Relaxed structures from a DFT study of gaseous InCl2(OCH2CF3); name: dichloro(2,2,2-trifluoroethoxo)indium

They can include metastable forms and fragments. An ion may have rearranged or come apart. Learned potentials proposed many of the starting structures.

The neutral form of InCl2(OCH2CF3) (2 C, 2 Cl, 3 F, 2 H, 1 In and 1 O atoms, singlet), relaxed in ωB97X-D3(BJ):
11
pbc="F F F"
In -0.363 -1.918 0.149
Cl -1.262 -3.334 -1.396
Cl 1.321 -2.54 1.578
F 1.413 1.985 -0.476
C 0.432 1.097 -0.626
F 1.037 -0.108 -0.959
F -0.297 1.44 -1.686
C -0.39 0.911 0.642
O -1.25 -0.176 0.516
H 0.326 0.812 1.469
H -0.966 1.83 0.789

The cation of InCl2(OCH2CF3) (2 C, 2 Cl, 3 F, 2 H, 1 In and 1 O atoms, charge +1, doublet), relaxed in ωB97X-D3(BJ):
11
pbc="F F F"
In -2.057 -0.764 -0.043
Cl -3.296 1.067 -0.317
Cl -1.598 -2.939 0.072
F 1.881 0.815 -1.327
C 1.065 0.052 -0.641
F 1.522 -1.185 -0.577
F -0.139 -0.012 -1.345
C 0.767 0.623 0.751
O -0.398 0.158 1.287
H 1.602 0.46 1.448
H 0.649 1.727 0.692

The anion of InCl2(OCH2CF3) (2 C, 2 Cl, 3 F, 2 H, 1 In and 1 O atoms, charge -1, doublet), relaxed in ωB97X-D3(BJ):
11
pbc="F F F"
In -2.258 -0.771 -0.157
Cl -3.409 -1.665 -2.098
Cl -1.41 -2.621 1.198
F 2.266 1.098 1.095
C 1.068 1.229 0.464
F 1.198 2.27 -0.385
F 0.178 1.607 1.404
C 0.679 -0.066 -0.234
O -0.512 0.048 -0.91
H 1.512 -0.287 -0.922
H 0.687 -0.842 0.547

The neutral form of InCl(OCH2CF3) (2 C, 1 Cl, 3 F, 2 H, 1 In and 1 O atoms, doublet), relaxed in ωB97X-D3(BJ):
10
pbc="F F F"
In -1.598 -0.521 -1.81
Cl 0.04 -1.765 -2.936
F -0.757 0.333 2.049
C 0.11 -0.152 1.154
F 1.251 -0.439 1.794
F -0.41 -1.338 0.715
C 0.344 0.79 -0.017
O -0.833 1.009 -0.732
H 0.704 1.737 0.4
H 1.149 0.346 -0.618

The cation of InCl(OCH2CF3) (2 C, 1 Cl, 3 F, 2 H, 1 In and 1 O atoms, charge +1, singlet), relaxed in ωB97X-D3(BJ):
10
pbc="F F F"
In -0.729 -0.691 -1.775
Cl -1.405 -2.376 -3.019
F -1.103 -0.11 1.551
C 0.132 -0.142 1.082
F 0.992 -0.34 2.043
F 0.164 -1.328 0.265
C 0.473 1.031 0.179
O -0.309 1.011 -1.004
H 0.244 1.952 0.721
H 1.543 0.994 -0.043

The anion of InCl(OCH2CF3) (2 C, 1 Cl, 3 F, 2 H, 1 In and 1 O atoms, charge -1, singlet), relaxed in ωB97X-D3(BJ):
10
pbc="F F F"
In -1.803 -0.197 -2.423
Cl 0.486 -1.026 -3.215
F -0.528 0.703 2.212
C 0.153 -0.097 1.36
F 1.411 -0.208 1.875
F -0.405 -1.321 1.458
C 0.19 0.435 -0.065
O -1.071 0.568 -0.583
H 0.729 1.397 0.008
H 0.838 -0.255 -0.628
